Relaxed structures from a DFT study of interstitial H in amorphous InGaZnO4

They can include metastable forms and reference structures, such as a clean host or a free molecule. Learned potentials proposed many of the starting structures, and made any amorphous part.

A periodic cell (24 Ga, 1 H, 24 In, 96 O and 24 Zn atoms, charge -1), relaxed in HSE06:
169
Lattice="12.9342 0 0 0 12.9342 0 0 0 12.9342" pbc="T T T"
O 1.117 1.345 0.009
O 5.093 4.883 0.078
O 0.493 11.29 0.142
O 11.996 3.19 0.201
O 11.608 8.647 0.247
O 1.907 4.278 0.33
In 7.765 8.624 0.308
In 10.067 11.844 0.407
O 5.328 11.245 0.456
In 10.178 4.128 0.587
Zn 3.768 3.722 0.869
O 10.973 6.046 0.908
O 8.858 2.546 0.985
O 8.312 5.199 0.964
O 0.909 6.903 1.004
O 2.744 9.556 1.122
Zn 7.104 3.658 1.151
Zn 7.097 11.401 1.27
O 10.977 0.342 1.539
Zn 2.172 1.312 1.615
Ga 1.618 10.946 1.568
Zn 12.099 1.959 1.686
O 4.803 7.5 1.762
In 4.697 9.756 1.78
O 2.759 12.397 1.801
In 2.616 7.56 1.854
O 9.097 8.049 1.883
Ga 10.773 8.866 1.873
O 6.747 9.525 2.002
Zn 12.46 6.275 2.133
O 7.96 12.758 2.188
Ga 8.831 6.266 2.309
O 10.409 10.621 2.276
O 3.109 2.798 2.558
O 5.82 3.94 2.586
In 9.39 1.354 2.722
O 0.475 1.025 2.794
O 10.754 3 2.79
Zn 11.99 12.265 2.93
O 0.445 10.875 2.981
O 5.258 0.512 3.109
In 5.297 5.877 3.08
O 11.802 7.954 3.12
O 3.121 5.868 3.198
Ga 3.748 12.432 3.33
Zn 4.959 2.431 3.355
O 0.053 4.93 3.392
O 7.269 6.559 3.38
In 1.94 4.164 3.631
Zn 7.4 8.593 3.557
O 4.173 10.661 3.625
O 2.318 8.581 3.683
O 9.769 5.772 3.821
Ga 6.937 12.919 3.785
O 7.823 1.538 4.212
In 0.362 9.193 4.233
O 10.423 12.879 4.175
In 11.304 4.201 4.375
In 9.666 10.893 4.385
Ga 1.011 1.083 4.52
O 7.489 11.258 4.466
O 2.799 0.412 4.657
O 9.025 8.836 4.697
In 10.685 7.509 4.9
O 1.092 2.822 5.021
Zn 7.937 5.543 4.997
Zn 2.374 6.778 4.968
Ga 3.325 9.61 4.994
O 5.424 5.949 5.249
O 6.23 8.832 5.181
O 11.519 9.763 5.159
O 5.083 2.777 5.354
O 0.556 7.367 5.367
O 12.847 0.121 5.61
O 2.778 4.799 5.712
Ga 6.265 10.839 5.814
O 5.965 12.898 5.798
O 11.018 2.768 5.897
O 1.681 10.127 5.877
O 8.054 3.91 6.009
Ga 4.58 4.484 5.994
O 11.119 5.655 5.986
O 3.519 8.001 5.957
In 7.125 1.989 6.115
In 10.816 0.591 6.198
In 4.157 0.963 6.213
Ga 5.26 7.611 6.171
O 4.459 10.574 6.215
Zn 7.959 8.542 6.333
O 9.998 11.435 6.494
O 8.019 6.638 6.628
Zn 1.03 11.906 6.552
In 1.511 3.445 6.935
Ga 9.61 3.42 6.888
In 12.695 6.507 7.034
Ga 11.152 9.935 7.003
O 8.975 1.626 7.139
O 10.806 8.026 7.057
O 7.306 10.133 7.263
O 2.77 12.614 7.355
O 3.325 2.458 7.578
Ga 1.275 9.36 7.567
O 5.327 4.624 7.684
Zn 9.726 6.445 7.733
O 12.799 10.671 7.732
Ga 3.763 11.134 7.813
O 5.913 1.68 7.964
O 0.694 1.844 8.009
O 0.636 4.923 7.993
O 5.703 7.708 7.983
Zn 8.761 11.229 7.991
O 9.819 4.545 8.334
O 0.643 7.858 8.279
In 6.891 6.001 8.391
O 11.057 0.425 8.463
Ga 4.845 3.07 8.52
O 2.659 9.943 8.607
Zn 2.228 0.991 8.718
O 10.356 10.195 8.801
O 5.256 11.386 8.766
Zn 6.151 0.113 9.049
Zn 9.254 1.132 9.045
In 6.12 9.453 9.085
Ga 12.326 1.543 9.245
O 8.568 7.098 9.223
O 8.046 12.563 9.16
In 11.91 11.352 9.65
Zn 0.421 4.489 9.844
O 11.84 3.167 9.947
Ga 10.137 3.925 10.072
In 9.604 8.677 10.076
O 7.839 9.842 10.141
O 0.1 0.066 10.205
O 6.924 5.107 10.216
Zn 0.271 7.725 10.179
O 9.05 2.497 10.331
O 4.509 3.234 10.269
O 2.962 0.697 10.407
H 2.205 7.728 10.468
O 11.332 7.591 10.558
O 0.375 9.791 10.639
In 2.71 9.354 10.673
O 1.522 3.143 10.79
O 4.872 9.552 10.791
Ga 3.147 2.36 11.13
O 0.583 5.965 11.081
In 7.934 11.668 11.079
O 5.934 12.621 11.141
Zn 8.105 6.209 11.237
Zn 5.894 4.067 11.396
O 9.968 5.084 11.493
O 10.968 10.976 11.584
O 2.943 11.188 11.576
Ga 4.773 11.21 11.635
In 1.498 12.662 11.708
O 9.047 0.118 12.009
O 9.154 7.732 11.964
Zn 8.497 1.918 12.096
Ga 10.845 6.929 12.216
Ga 12.401 9.987 12.232
Zn 5.481 1.141 12.34
O 6.506 7.356 12.257
O 6.676 2.592 12.423
Ga 0.715 3.082 12.453
Ga 1.662 5.967 12.531
O 3.2 6.994 12.593
O 3.839 1.991 12.803
Ga 4.968 6.702 12.903
O 8.329 10.6 12.891

A periodic cell (24 Ga, 1 H, 24 In, 96 O and 24 Zn atoms, charge -1), relaxed in r2SCAN:
169
Lattice="12.9342 0 0 0 12.9342 0 0 0 12.9342" pbc="T T T"
O 1.088 1.393 0.073
O 0.424 11.285 0.125
O 12.06 3.239 0.206
O 1.993 4.392 0.301
O 11.546 8.599 0.289
In 7.711 8.69 0.256
In 10.173 11.811 0.314
O 5.333 11.366 0.381
In 10.219 4.078 0.606
O 8.253 5.217 0.808
Zn 3.841 3.763 0.912
O 8.843 2.526 0.952
O 10.873 6.065 0.981
O 0.966 6.947 0.974
Zn 7.125 3.613 1.133
O 2.667 9.547 1.061
Zn 7.077 11.444 1.213
O 11.007 0.339 1.479
Zn 2.194 1.31 1.644
Zn 12.174 1.915 1.62
O 4.616 7.516 1.577
Ga 1.56 10.964 1.563
In 4.637 9.877 1.68
O 2.741 12.379 1.825
O 9.045 8.105 1.882
Ga 10.741 8.888 1.912
O 6.68 9.54 1.948
In 2.528 7.643 2.042
Zn 12.454 6.331 2.098
O 7.952 12.777 2.137
Ga 8.86 6.283 2.175
O 10.419 10.659 2.254
O 5.655 3.938 2.369
O 3.074 2.81 2.576
In 9.412 1.332 2.688
O 10.78 2.995 2.711
O 0.467 0.981 2.823
In 5.271 5.925 2.946
Zn 11.982 12.246 2.916
O 0.418 10.852 2.992
O 5.228 0.52 3.051
O 7.246 6.563 3.228
O 11.769 7.961 3.163
Zn 4.925 2.429 3.348
O 0.045 4.944 3.308
O 3.112 5.925 3.251
Ga 3.732 12.425 3.367
Zn 7.398 8.629 3.52
O 4.215 10.665 3.649
In 1.925 4.188 3.651
O 9.733 5.719 3.722
Ga 6.914 12.921 3.737
O 2.313 8.732 3.774
O 7.813 1.555 4.144
O 10.442 12.909 4.137
In 11.317 4.19 4.326
In 0.337 9.211 4.349
In 9.647 10.922 4.37
O 7.466 11.239 4.396
Ga 0.991 1.073 4.555
O 2.775 0.382 4.712
O 8.999 8.877 4.707
Zn 7.878 5.52 4.867
In 10.55 7.446 4.88
O 1.016 2.842 5.02
O 5.486 5.883 5.144
Zn 2.451 6.746 5.081
O 6.204 8.826 5.138
Ga 3.344 9.652 5.115
O 11.516 9.927 5.164
O 5.077 2.719 5.315
O 0.619 7.28 5.281
O 12.86 0.113 5.694
O 2.831 4.771 5.729
O 6.004 12.892 5.725
Ga 6.224 10.804 5.752
O 10.98 2.78 5.871
O 7.987 3.914 5.949
Ga 4.655 4.437 5.957
O 11.125 5.632 5.972
O 3.606 7.991 5.979
In 7.09 1.961 6.062
O 1.661 10.076 6.08
In 10.799 0.609 6.176
Ga 5.338 7.513 6.15
In 4.165 0.814 6.299
O 4.413 10.736 6.271
O 8.26 6.636 6.397
Zn 7.899 8.512 6.404
O 9.949 11.512 6.492
Zn 1.084 11.916 6.633
Ga 9.548 3.436 6.831
In 1.528 3.427 6.942
In 12.75 6.546 6.99
O 10.998 8.053 6.986
Ga 11.125 9.985 7.001
O 8.941 1.635 7.113
O 7.205 10.139 7.257
O 2.811 12.497 7.486
O 3.313 2.404 7.576
O 5.441 4.538 7.639
Zn 9.867 6.473 7.61
O 5.875 1.614 7.926
O 6.001 7.455 7.859
Ga 1.206 9.467 7.852
O 12.698 10.732 7.877
Zn 8.64 11.246 7.906
O 0.696 1.832 8.044
O 0.625 4.923 7.979
Ga 3.788 10.923 8.067
H 4.444 9.222 8.245
O 9.595 4.56 8.312
O 0.746 7.81 8.338
In 7.185 5.807 8.351
O 10.997 0.492 8.499
Ga 4.839 3.036 8.486
Zn 2.231 0.94 8.74
O 10.206 10.208 8.759
Zn 9.15 1.185 9.025
O 8.678 7.19 8.958
O 2.423 10.104 9.032
Zn 6.098 0.156 9.129
In 6.002 9.294 9.136
O 8.004 12.568 9.125
O 5.101 11.482 9.219
Ga 12.316 1.603 9.278
In 11.584 11.614 9.581
Zn 0.393 4.453 9.819
O 11.755 3.237 9.871
Ga 10.035 3.97 10.056
Zn 0.164 7.53 10.136
In 9.513 8.657 10.08
O 4.521 3.247 10.237
O 7.704 9.779 10.211
O 0.008 0.116 10.277
O 8.971 2.523 10.331
O 7.084 5.079 10.283
O 2.959 0.72 10.445
O 11.261 7.607 10.574
O 1.512 3.134 10.786
In 7.922 11.67 11.046
Ga 3.173 2.392 11.134
O 0.532 5.89 11.092
O 0.761 9.101 11.12
In 2.796 9.265 11.145
O 4.882 9.488 11.057
O 6.046 12.772 11.219
Zn 5.888 4.089 11.362
O 10.013 5.071 11.537
O 11.086 10.811 11.482
Ga 4.79 11.344 11.455
Zn 8.006 6.018 11.683
O 2.97 11.285 11.725
In 1.481 12.709 11.731
O 9.239 0.101 11.825
O 3.13 7.226 11.992
O 9.083 7.681 11.975
Zn 8.468 1.843 12.076
Ga 10.787 6.922 12.23
Ga 12.485 9.834 12.248
O 6.487 7.329 12.265
O 6.657 2.61 12.423
Zn 5.454 1.137 12.503
Ga 0.792 3.164 12.489
Ga 1.707 6.06 12.458
Ga 4.819 6.832 12.697
O 3.815 2.033 12.845
O 4.887 5.011 12.799
O 8.382 10.647 12.87

A periodic cell (24 Ga, 1 H, 24 In, 96 O and 24 Zn atoms, charge -1), relaxed in r2SCAN:
169
Lattice="12.9342 0 0 0 12.9342 0 0 0 12.9342" pbc="T T T"
O 1.022 1.39 0.04
In 7.651 8.796 0.018
Zn 5.394 0.72 0.125
O 12.094 3.321 0.174
O 2.054 4.34 0.192
O 0.405 11.209 0.154
In 10.126 11.847 0.176
O 11.461 8.617 0.367
In 10.214 4.082 0.537
O 8.184 5.194 0.701
O 8.848 2.537 0.87
Zn 3.88 3.676 0.853
O 0.974 6.922 0.936
Zn 7.102 3.542 1.03
O 10.817 6.059 0.995
O 2.643 9.559 1.001
O 10.934 0.412 1.353
O 5.25 12.078 1.42
O 4.683 7.442 1.526
Zn 7.175 11.46 1.53
Zn 12.134 1.96 1.551
O 8.965 8.047 1.592
In 4.699 9.911 1.581
Ga 1.505 10.943 1.638
Zn 2.106 1.34 1.652
O 2.622 12.406 1.68
O 6.707 9.543 1.85
In 2.585 7.582 1.975
Ga 10.544 8.952 2.034
Ga 8.871 6.261 2.061
Zn 12.419 6.411 2.083
O 10.435 10.788 2.108
O 7.866 0.093 2.269
O 5.676 3.9 2.304
O 3.069 2.819 2.536
O 10.771 3.061 2.647
In 9.429 1.428 2.679
O 0.371 0.989 2.755
Zn 11.907 12.258 2.761
In 5.311 5.876 2.892
O 0.363 10.871 3.038
Ga 3.961 12.401 2.969
O 7.271 6.529 3.148
O 11.725 7.975 3.146
O 0.052 4.974 3.25
O 3.145 5.893 3.206
Zn 4.898 2.555 3.387
Zn 7.484 8.555 3.364
O 4.123 10.626 3.513
In 1.907 4.195 3.612
O 5.197 0.662 3.689
O 9.697 5.707 3.655
O 2.269 8.69 3.664
Ga 6.998 0.205 3.927
O 9.248 9.056 3.983
O 10.434 0.047 4.097
O 7.893 1.766 4.342
In 11.288 4.295 4.253
In 0.306 9.162 4.307
O 2.72 0.283 4.426
In 9.691 11.023 4.388
Ga 0.984 1.008 4.463
O 7.46 11.435 4.499
Zn 7.952 5.678 4.872
In 10.454 7.565 4.912
O 6.241 8.78 4.888
O 1.114 2.774 4.966
Zn 2.459 6.775 5.017
Ga 3.347 9.657 4.963
O 5.536 5.826 5.053
O 11.513 9.87 5.212
O 5.08 2.869 5.333
O 0.65 7.288 5.277
O 12.826 0.156 5.668
O 2.767 4.821 5.692
Ga 6.375 10.488 5.655
O 10.96 2.866 5.791
O 3.685 8.011 5.84
In 4.085 0.868 5.888
O 11.153 5.675 5.928
Ga 5.417 7.5 5.933
Ga 4.572 4.535 5.971
O 8.673 7.064 6.021
O 1.701 10.057 5.98
O 4.568 10.662 6.13
O 6.053 0.257 6.241
In 10.794 0.697 6.155
In 7.089 2.25 6.22
O 7.958 4.293 6.382
O 10.056 11.579 6.487
Zn 0.997 11.845 6.509
In 1.542 3.408 6.884
Ga 9.663 3.537 6.907
In 12.781 6.563 6.983
Ga 11.21 9.958 7.045
O 11.096 8.046 7.095
O 9.024 1.764 7.163
Zn 7.822 8.314 7.241
O 7.34 10.132 7.176
O 2.752 12.534 7.221
O 3.385 2.323 7.484
Zn 9.91 6.453 7.533
O 6.16 7.261 7.574
O 5.195 4.643 7.694
Ga 1.368 9.427 7.795
Ga 3.816 11.065 7.754
Zn 8.705 11.273 7.835
O 0.628 4.892 7.927
O 12.797 10.689 7.9
O 0.715 1.849 8.026
Zn 6.308 0.132 8.192
O 6.331 2.087 8.238
In 7.117 5.507 8.295
O 0.825 7.81 8.336
O 9.823 4.636 8.383
O 11.006 0.507 8.538
Ga 4.811 3.034 8.493
Zn 2.285 0.928 8.56
O 2.795 9.968 8.748
O 10.207 10.204 8.739
O 8.57 7.237 8.775
O 4.992 11.841 8.927
Zn 9.122 1.19 9.082
O 7.962 12.544 9.055
Ga 12.363 1.587 9.284
In 11.591 11.616 9.56
Zn 0.493 4.423 9.764
O 11.853 3.205 9.946
In 5.797 8.565 9.986
In 9.52 8.629 10.03
Ga 10.153 3.956 10.107
Zn 0.239 7.583 10.137
O 0.079 0.081 10.235
O 4.446 3.312 10.237
O 3.061 0.726 10.303
O 7.091 4.976 10.278
O 9.028 2.56 10.378
O 7.667 9.646 10.457
Ga 4.249 12.242 10.547
O 11.328 7.731 10.648
O 1.546 3.012 10.726
O 0.622 5.884 11
In 7.665 11.67 10.985
Ga 3.225 2.37 11.178
O 0.871 9.097 11.214
Zn 5.984 3.807 11.329
O 10.063 5.112 11.522
O 11.131 10.81 11.455
O 2.929 11.35 11.451
O 9.16 0.046 11.618
O 5.762 12.396 11.55
Zn 8.033 5.918 11.671
In 2.868 9.293 11.722
In 1.344 12.652 11.824
O 9.034 7.627 11.861
Zn 8.402 1.76 12.047
O 6.408 7.366 11.981
O 3.186 7.184 12.091
H 5.176 10.675 12.171
Ga 10.758 7.03 12.296
Ga 12.446 9.75 12.257
Ga 0.787 3.153 12.401
Ga 1.707 6.021 12.43
O 5.006 9.726 12.356
O 6.533 2.294 12.489
Ga 4.889 6.682 12.699
O 5.022 4.88 12.765
O 3.78 1.892 12.865
O 8.227 10.818 12.926

A periodic cell (24 Ga, 1 H, 24 In, 96 O and 24 Zn atoms, charge -1), relaxed in HSE06:
169
Lattice="12.9342 0 0 0 12.9342 0 0 0 12.9342" pbc="T T T"
O 1.049 1.385 0.024
In 7.665 8.778 0.048
Zn 5.394 0.724 0.099
O 12.093 3.3 0.179
O 2.039 4.349 0.187
O 0.439 11.207 0.163
In 10.108 11.846 0.18
O 11.455 8.639 0.379
In 10.223 4.089 0.51
O 8.198 5.19 0.705
Zn 3.863 3.683 0.841
O 8.868 2.548 0.868
Zn 7.111 3.542 1.033
O 10.839 6.052 0.97
O 0.998 6.919 0.953
O 2.654 9.563 1.034
O 10.924 0.4 1.357
O 5.257 12.07 1.419
O 4.672 7.427 1.544
Zn 7.178 11.457 1.519
Zn 12.112 1.957 1.569
O 8.98 8.027 1.595
In 4.709 9.92 1.593
Zn 2.095 1.335 1.66
Ga 1.518 10.951 1.659
O 2.633 12.409 1.708
O 6.706 9.531 1.854
In 2.591 7.582 1.999
Ga 8.861 6.247 2.07
Zn 12.425 6.406 2.084
Ga 10.54 8.956 2.056
O 10.428 10.787 2.099
O 7.878 0.082 2.276
O 5.675 3.905 2.304
O 3.054 2.834 2.536
In 9.426 1.422 2.674
O 10.763 3.044 2.667
O 0.372 0.996 2.762
Zn 11.895 12.248 2.762
In 5.307 5.867 2.893
O 0.359 10.864 3.038
Ga 3.977 12.401 2.978
O 7.266 6.518 3.149
O 3.139 5.889 3.215
O 11.725 7.973 3.155
O 0.046 4.964 3.261
Zn 4.881 2.561 3.383
Zn 7.492 8.546 3.371
O 4.121 10.626 3.514
In 1.9 4.2 3.617
O 9.698 5.694 3.647
O 5.208 0.667 3.67
O 2.26 8.698 3.667
Ga 7.001 0.204 3.924
O 9.268 9.061 3.969
O 10.42 0.033 4.104
O 7.889 1.762 4.342
In 11.281 4.288 4.253
In 0.304 9.164 4.31
O 2.732 0.313 4.432
In 9.687 11.02 4.411
Ga 0.989 1.021 4.466
O 7.462 11.441 4.512
Zn 7.967 5.663 4.871
In 10.461 7.563 4.91
O 6.252 8.776 4.89
O 1.125 2.783 4.975
O 5.519 5.823 5.042
Zn 2.462 6.772 5.028
Ga 3.343 9.658 4.963
O 11.522 9.879 5.215
O 5.079 2.873 5.33
O 0.661 7.306 5.291
O 12.828 0.173 5.67
O 2.766 4.818 5.696
Ga 6.381 10.48 5.656
O 10.944 2.864 5.784
O 3.693 8.014 5.824
In 4.083 0.887 5.891
O 11.171 5.687 5.906
Ga 5.417 7.495 5.916
Ga 4.567 4.534 5.968
O 8.684 7.062 5.997
O 1.702 10.061 5.976
In 10.793 0.692 6.142
O 4.577 10.653 6.125
O 6.035 0.272 6.237
In 7.086 2.245 6.211
O 7.957 4.282 6.391
O 10.063 11.574 6.496
Zn 0.992 11.848 6.505
In 1.54 3.415 6.885
Ga 9.652 3.514 6.91
In 12.782 6.57 6.976
Ga 11.219 9.953 7.046
O 9.023 1.745 7.147
O 11.088 8.045 7.075
Zn 7.822 8.294 7.229
O 7.365 10.12 7.156
O 2.752 12.541 7.209
O 3.385 2.332 7.473
Zn 9.906 6.428 7.506
O 6.163 7.247 7.548
O 5.187 4.643 7.69
Ga 3.814 11.072 7.735
Ga 1.37 9.427 7.785
O 0.635 4.904 7.914
O 12.8 10.69 7.897
Zn 8.716 11.251 7.856
O 0.724 1.868 8.037
Zn 6.31 0.134 8.188
O 6.325 2.091 8.216
In 7.08 5.52 8.309
O 0.787 7.829 8.334
O 9.861 4.614 8.369
O 11.017 0.502 8.544
Ga 4.81 3.034 8.483
Zn 2.291 0.931 8.551
O 2.804 9.962 8.714
O 8.578 7.216 8.757
O 10.231 10.193 8.751
O 4.974 11.856 8.914
Zn 9.123 1.172 9.067
O 7.957 12.533 9.059
Ga 12.369 1.587 9.283
In 11.601 11.614 9.555
Zn 0.505 4.43 9.759
O 11.866 3.201 9.951
In 5.785 8.598 10.002
In 9.508 8.607 10.014
Ga 10.163 3.942 10.096
Zn 0.232 7.598 10.149
O 0.086 0.075 10.225
O 4.441 3.296 10.223
O 3.061 0.722 10.297
O 7.079 4.982 10.275
O 9.05 2.539 10.364
O 7.687 9.659 10.416
Ga 4.234 12.229 10.537
O 1.55 3.022 10.736
O 11.316 7.749 10.664
O 0.647 5.898 10.989
In 7.653 11.656 10.987
Ga 3.219 2.362 11.169
O 0.867 9.096 11.246
Zn 5.955 3.82 11.331
O 2.905 11.347 11.432
O 10.044 5.091 11.509
O 11.166 10.863 11.472
O 5.747 12.374 11.542
O 9.113 0.03 11.654
Zn 8.047 5.912 11.667
In 2.842 9.307 11.784
In 1.329 12.648 11.817
O 9.029 7.632 11.858
Zn 8.407 1.774 12.041
O 6.412 7.383 12.017
O 3.188 7.203 12.098
H 5.148 10.68 12.182
Ga 10.752 7.071 12.317
Ga 12.445 9.771 12.274
Ga 0.786 3.148 12.406
Ga 1.712 6.032 12.43
O 4.966 9.739 12.373
O 6.54 2.308 12.488
Ga 4.887 6.697 12.708
O 3.792 1.905 12.849
O 5.006 4.898 12.763
O 8.222 10.79 12.92

A periodic cell (24 Ga, 24 In, 96 O and 24 Zn atoms), relaxed in r2SCAN:
168
Lattice="12.9342 0 0 0 12.9342 0 0 0 12.9342" pbc="T T T"
Zn 5.359 0.738 0.06
O 1.028 1.399 0.08
In 7.713 8.753 0.102
O 0.406 11.237 0.105
O 12.106 3.317 0.161
In 10.143 11.842 0.217
O 2.056 4.389 0.257
O 11.495 8.589 0.301
In 10.252 4.08 0.63
O 8.172 5.259 0.734
O 8.839 2.577 0.924
Zn 3.893 3.726 0.856
O 10.83 6.076 1.021
O 0.989 6.973 0.961
O 2.732 9.563 0.956
Zn 7.09 3.593 1.07
O 10.963 0.392 1.392
Zn 7.147 11.488 1.423
O 5.249 12.054 1.405
Zn 12.181 1.922 1.511
O 4.685 7.458 1.503
Ga 1.532 10.958 1.56
Zn 2.15 1.363 1.659
O 8.992 8.098 1.704
In 4.651 10.015 1.667
O 6.638 9.522 1.82
O 2.637 12.416 1.753
Ga 10.649 8.935 1.948
In 2.605 7.623 1.996
Ga 8.855 6.296 2.117
Zn 12.444 6.421 2.109
O 10.42 10.741 2.143
O 7.936 0.031 2.254
O 5.685 3.971 2.366
O 3.086 2.856 2.562
In 9.457 1.428 2.696
O 10.809 3.068 2.656
O 0.395 0.999 2.783
Zn 11.952 12.264 2.81
In 5.295 5.939 2.957
O 0.369 10.822 2.952
Ga 3.903 12.449 3.094
O 7.247 6.592 3.196
O 11.691 7.978 3.171
O 0.065 5 3.285
O 3.16 5.944 3.261
Zn 4.905 2.591 3.416
Zn 7.399 8.617 3.464
In 1.926 4.223 3.645
O 4.14 10.675 3.612
O 5.217 0.692 3.67
O 9.663 5.719 3.703
O 2.303 8.716 3.702
Ga 7.004 0.187 3.861
O 10.441 0.041 4.107
O 7.895 1.735 4.331
In 11.299 4.305 4.274
O 9.082 9.054 4.281
In 0.302 9.182 4.306
In 9.672 11.018 4.378
O 2.733 0.349 4.487
Ga 0.98 1.063 4.495
O 7.409 11.443 4.527
Zn 7.871 5.671 4.904
In 10.379 7.548 4.939
O 1.118 2.822 5.009
Ga 3.319 9.689 5.041
Zn 2.46 6.798 5.064
O 6.211 8.813 5.069
O 5.552 5.956 5.204
O 11.523 9.938 5.189
O 0.637 7.302 5.266
O 5.103 2.908 5.368
O 12.81 0.198 5.677
O 2.802 4.845 5.737
O 10.95 2.898 5.811
Ga 6.325 10.587 5.751
In 4.078 0.916 5.976
Ga 4.609 4.574 6.023
O 11.109 5.685 5.965
O 3.607 8.05 5.981
O 1.656 10.102 5.99
In 10.775 0.712 6.165
In 7.096 2.201 6.221
O 8.561 6.96 6.174
Ga 5.342 7.596 6.155
O 4.514 10.677 6.22
O 6.015 0.244 6.328
O 7.925 4.27 6.375
O 10.011 11.594 6.49
Zn 0.969 11.905 6.556
In 1.574 3.423 6.934
Ga 9.643 3.578 6.907
In 12.766 6.562 6.964
Ga 11.179 10.014 7.014
O 11.029 8.086 7.059
O 9.031 1.792 7.168
Zn 7.844 8.395 7.171
O 7.27 10.173 7.288
O 2.711 12.59 7.256
O 3.424 2.367 7.55
Zn 9.91 6.522 7.632
O 5.258 4.718 7.747
Ga 1.307 9.46 7.789
Ga 3.75 11.132 7.827
O 0.635 4.919 7.948
O 6.027 7.473 7.926
O 12.759 10.729 7.895
Zn 8.685 11.315 7.863
O 0.772 1.852 8.074
Zn 6.256 0.193 8.32
O 6.377 2.14 8.258
In 7.218 5.506 8.297
O 0.771 7.832 8.313
O 9.685 4.688 8.423
O 11.001 0.532 8.527
Ga 4.863 3.088 8.533
Zn 2.343 0.939 8.678
O 10.208 10.232 8.732
O 8.489 7.348 8.846
O 2.697 10.018 8.79
O 4.95 11.886 8.963
Zn 9.116 1.237 9.082
O 7.97 12.59 9.089
Ga 12.371 1.594 9.278
In 11.572 11.644 9.569
Zn 0.525 4.415 9.787
O 11.845 3.237 9.877
In 6.166 8.486 9.865
Ga 10.161 3.955 10.126
Zn 0.208 7.534 10.107
In 9.597 8.692 10.07
O 0.014 0.104 10.291
O 4.461 3.286 10.275
O 7.029 5.095 10.316
O 3.022 0.602 10.415
O 9.011 2.584 10.406
O 7.755 9.711 10.373
O 11.287 7.603 10.587
Ga 4.447 11.653 10.722
O 1.58 3.032 10.767
O 4.733 9.678 10.762
O 0.593 5.879 11.039
In 7.713 11.712 11.014
O 0.799 9.098 11.128
Ga 3.251 2.272 11.169
Zn 5.977 3.84 11.357
O 11.062 10.756 11.439
In 2.807 9.256 11.489
O 5.86 12.461 11.55
O 10.07 5.092 11.567
O 9.181 0.077 11.705
Zn 8.113 5.856 11.69
O 2.957 11.319 11.736
In 1.431 12.713 11.773
O 6.295 7.582 11.876
O 9.03 7.612 11.89
O 3.168 7.184 12.019
Zn 8.398 1.791 12.093
Ga 12.455 9.791 12.231
Ga 10.774 6.959 12.271
Ga 0.833 3.171 12.443
O 6.54 2.352 12.526
Ga 1.701 6.046 12.452
Ga 4.866 6.734 12.67
O 5.062 4.945 12.789
O 3.784 1.933 12.909
O 8.258 10.766 12.914
